Relaxed crystal structures

ZrV3O9 (C2), relaxed in r2SCAN+U:
{"group": "C2", "cell": {"a": 8.517, "b": 5.821, "c": 7.229, "beta": 98.55}, "sites": [["Zr", "2a", 0, 0, 0], ["V", "2b", 0, 0.2085, 0.5], ["V", "4c", 0.6664, 0.0016, 0.2347], ["O", "2b", 0, 0.4849, 0.5], ["O", "4c", 0.7641, -0.0156, 0.0487], ["O", "4c", 0.8132, 0.0444, 0.4185], ["O", "4c", 0.0588, 0.2313, 0.2281], ["O", "4c", 0.0521, 0.7383, 0.1927]]}
